Relaxed structures: CuAu(101) on Mo2N(101) (anti-anatase structure)

The metal film is strained to fit the substrate, and the learned potential PET-MAD placed it. DFT then relaxed the substrate's upper half and the film's two nearest planes, with the rest of the film rigid.

The substrate's slab alone (48 Mo and 24 N atoms), relaxed in r2SCAN+rVV10:
72
Lattice="-3.6351 -7.6785 0 8.1097 -3.8392 0 0 0 30.0574" pbc="T T F"
N 4.987 -9.421 5.5
N 1.841 -5.582 5.5
N 6.805 -5.582 5.5
N 3.659 -1.743 5.5
Mo 0.931 -7.499 5.693
Mo 5.895 -7.499 5.693
Mo 2.749 -3.659 5.693
Mo 7.712 -3.659 5.693
N -0.752 -6.705 6.407
N 4.211 -6.705 6.407
N 1.065 -2.866 6.407
N 6.029 -2.866 6.407
Mo 3.347 -8.648 6.519
Mo 0.201 -4.809 6.519
Mo 5.165 -4.809 6.519
Mo 2.019 -0.969 6.519
Mo -2.34 -5.95 7.386
Mo 2.624 -5.95 7.386
Mo -0.522 -2.111 7.386
Mo 4.441 -2.111 7.386
Mo 0.314 -7.211 8.244
Mo 5.278 -7.211 8.244
Mo 2.132 -3.372 8.244
Mo 7.096 -3.372 8.244
Mo 2.838 -8.403 9.161
N -1.331 -6.433 9.241
N 3.633 -6.433 9.241
Mo -0.308 -4.564 9.161
Mo 4.655 -4.564 9.161
N 0.487 -2.593 9.241
N 5.451 -2.593 9.241
Mo 1.509 -0.725 9.161
Mo 5.12 -9.474 10.222
N 1.153 -7.596 10.17
N 6.117 -7.596 10.17
Mo 1.974 -5.634 10.222
Mo 6.938 -5.634 10.222
N 2.971 -3.756 10.17
N 7.934 -3.756 10.17
Mo 3.792 -1.795 10.222
Mo 2.614 -10.623 11.172
Mo -0.506 -6.78 11.167
Mo 4.423 -6.787 11.161
Mo 1.321 -2.958 11.189
Mo 2.21 -8.11 12.011
Mo -0.903 -4.268 11.961
Mo 4.019 -4.266 11.997
Mo 0.883 -0.441 11.96
Mo 4.528 -9.184 12.817
N 0.522 -7.347 12.938
N 5.457 -7.32 12.861
Mo 6.279 -5.31 12.929
N 7.258 -3.473 12.89
Mo -0.408 -9.176 13.029
N 2.36 -3.538 12.966
Mo 1.447 -5.429 13.06
Mo -1.131 -6.582 13.928
Mo 0.783 -2.834 14.015
Mo 2.258 -10.193 14.098
Mo 3.946 -6.647 14.054
Mo -1.575 -3.878 14.53
Mo -3.425 -7.759 14.571
Mo 3.566 -3.894 14.637
Mo 1.317 -7.718 14.778
Mo 2.628 -1.5 15.423
Mo 4.706 -9.267 15.543
N 2.878 -8.647 15.464
Mo 6.189 -5.411 15.455
Mo 0.638 -5.308 15.476
N 4.27 -5.387 15.683
N 0.58 -1.61 15.687
N -1.314 -5.443 15.781

The strained film alone (24 Au and 24 Cu atoms), relaxed in r2SCAN+rVV10:
48
Lattice="-3.6351 -7.6785 0 8.1097 -3.8392 0 0 0 30.0574" pbc="T T F"
Au 2.587 -8.038 17.723
Au -1.468 -6.109 17.719
Au 3.803 -5.475 17.715
Au -0.253 -3.552 17.719
Au 5.009 -2.916 17.707
Au 0.966 -0.994 17.718
Cu 4.032 -10.292 17.792
Cu -0.018 -8.357 17.794
Cu 5.248 -7.725 17.795
Cu 1.194 -5.805 17.792
Cu 6.469 -5.162 17.794
Cu 2.404 -3.25 17.791
Cu 4.045 -4.012 19.939
Cu 1.621 -9.128 19.969
Au 4.257 -8.817 20.009
Cu -2.436 -7.216 19.951
Au 0.198 -6.893 20.01
Cu 2.831 -6.576 19.95
Au 5.466 -6.255 20.009
Cu -1.224 -4.654 19.951
Au 1.414 -4.337 20.009
Au 6.679 -3.697 20.011
Cu -0.01 -2.097 19.951
Au 2.625 -1.777 20.01
Cu 3.383 -9.969 22.211
Cu -0.672 -8.049 22.211
Au 1.962 -7.729 22.211
Cu 4.595 -7.409 22.211
Au -2.093 -5.81 22.211
Cu 0.54 -5.49 22.211
Au 3.173 -5.17 22.211
Cu 5.807 -4.85 22.211
Au -0.881 -3.25 22.211
Cu 1.752 -2.93 22.211
Au 4.385 -2.61 22.211
Au 0.33 -0.691 22.211
Cu 0.924 -8.805 24.427
Au 3.557 -8.485 24.427
Cu -3.131 -6.885 24.427
Au -0.498 -6.565 24.427
Cu 2.135 -6.245 24.427
Au 4.769 -5.925 24.427
Cu -1.919 -4.325 24.427
Au 0.714 -4.005 24.427
Cu 3.347 -3.686 24.427
Au 5.98 -3.366 24.427
Cu -0.708 -1.766 24.427
Au 1.926 -1.446 24.427

The substrate's slab alone (48 Mo and 24 N atoms), relaxed in r2SCAN+rVV10:
72
Lattice="-3.6351 -7.6785 0 8.1097 -3.8392 0 0 0 30.0574" pbc="T T F"
N 4.987 -9.421 5.5
N 1.841 -5.582 5.5
N 6.805 -5.582 5.5
N 3.659 -1.743 5.5
Mo 0.931 -7.499 5.693
Mo 5.895 -7.499 5.693
Mo 2.749 -3.659 5.693
Mo 7.712 -3.659 5.693
N -0.752 -6.705 6.407
N 4.211 -6.705 6.407
N 1.065 -2.866 6.407
N 6.029 -2.866 6.407
Mo 3.347 -8.648 6.519
Mo 0.201 -4.809 6.519
Mo 5.165 -4.809 6.519
Mo 2.019 -0.969 6.519
Mo -2.34 -5.95 7.386
Mo 2.624 -5.95 7.386
Mo -0.522 -2.111 7.386
Mo 4.441 -2.111 7.386
Mo 0.314 -7.211 8.244
Mo 5.278 -7.211 8.244
Mo 2.132 -3.372 8.244
Mo 7.096 -3.372 8.244
Mo 2.838 -8.403 9.161
N -1.331 -6.433 9.241
N 3.633 -6.433 9.241
Mo -0.308 -4.564 9.161
Mo 4.655 -4.564 9.161
N 0.487 -2.593 9.241
N 5.451 -2.593 9.241
Mo 1.509 -0.725 9.161
Mo 5.12 -9.474 10.222
N 1.153 -7.596 10.17
N 6.117 -7.596 10.17
Mo 1.974 -5.634 10.222
Mo 6.938 -5.634 10.222
N 2.971 -3.756 10.17
N 7.934 -3.756 10.17
Mo 3.792 -1.795 10.222
Mo 2.629 -10.613 11.166
Mo -0.517 -6.774 11.166
Mo 4.447 -6.774 11.166
Mo 1.301 -2.934 11.166
Mo -2.754 -8.091 11.987
Mo 2.21 -8.091 11.987
Mo -0.936 -4.252 11.987
Mo 4.027 -4.252 11.987
Mo -0.43 -9.193 12.933
Mo 4.534 -9.193 12.933
N 0.499 -7.336 12.924
N 5.463 -7.336 12.924
Mo 1.388 -5.354 12.933
Mo 6.351 -5.354 12.933
N 2.317 -3.497 12.924
N 7.28 -3.497 12.924
Mo -1.034 -6.592 14.031
Mo 3.93 -6.592 14.031
Mo 0.784 -2.752 14.031
Mo 5.748 -2.752 14.031
Mo -3.404 -7.725 14.634
Mo 1.56 -7.725 14.634
Mo -1.586 -3.886 14.634
Mo 3.377 -3.886 14.634
Mo 4.132 -9.127 15.43
Mo 0.985 -5.288 15.43
Mo 5.949 -5.288 15.43
Mo 2.803 -1.449 15.43
N 2.22 -9.211 15.7
N -0.926 -5.371 15.7
N 4.037 -5.371 15.7
N 0.891 -1.532 15.7

The strained film alone (24 Au and 24 Cu atoms), relaxed in r2SCAN+rVV10:
48
Lattice="-3.6351 -7.6785 0 8.1097 -3.8392 0 0 0 30.0574" pbc="T T F"
Au 2.304 -8.364 17.944
Au -1.751 -6.444 17.944
Au 3.515 -5.804 17.944
Au -0.539 -3.884 17.944
Au 4.727 -3.245 17.944
Au 0.672 -1.325 17.944
Cu 3.748 -10.614 17.992
Cu -0.307 -8.694 17.992
Cu 4.96 -8.054 17.992
Cu 0.905 -6.134 17.992
Cu 6.171 -5.495 17.992
Cu 2.117 -3.575 17.992
Cu 1.392 -9.497 20.175
Au 4.029 -9.179 20.217
Cu -2.663 -7.578 20.175
Au -0.025 -7.26 20.217
Cu 2.604 -6.938 20.175
Au 5.241 -6.62 20.217
Cu -1.451 -5.018 20.175
Au 1.186 -4.7 20.217
Cu 3.815 -4.378 20.175
Au 6.453 -4.06 20.217
Cu -0.239 -2.459 20.175
Au 2.398 -2.141 20.217
Cu 3.23 -10.364 22.423
Cu -0.825 -8.445 22.423
Au 1.809 -8.125 22.423
Cu 4.442 -7.805 22.423
Au -2.246 -6.205 22.423
Cu 0.387 -5.885 22.423
Au 3.02 -5.565 22.423
Cu 5.654 -5.245 22.423
Au -1.035 -3.646 22.423
Cu 1.599 -3.326 22.423
Au 4.232 -3.006 22.423
Au 0.177 -1.086 22.423
Cu 0.771 -9.2 24.639
Au 3.404 -8.88 24.639
Cu -3.284 -7.28 24.639
Au -0.651 -6.96 24.639
Cu 1.982 -6.64 24.639
Au 4.616 -6.321 24.639
Cu -2.072 -4.721 24.639
Au 0.561 -4.401 24.639
Cu 3.194 -4.081 24.639
Au 5.827 -3.761 24.639
Cu -0.861 -2.161 24.639
Au 1.773 -1.841 24.639
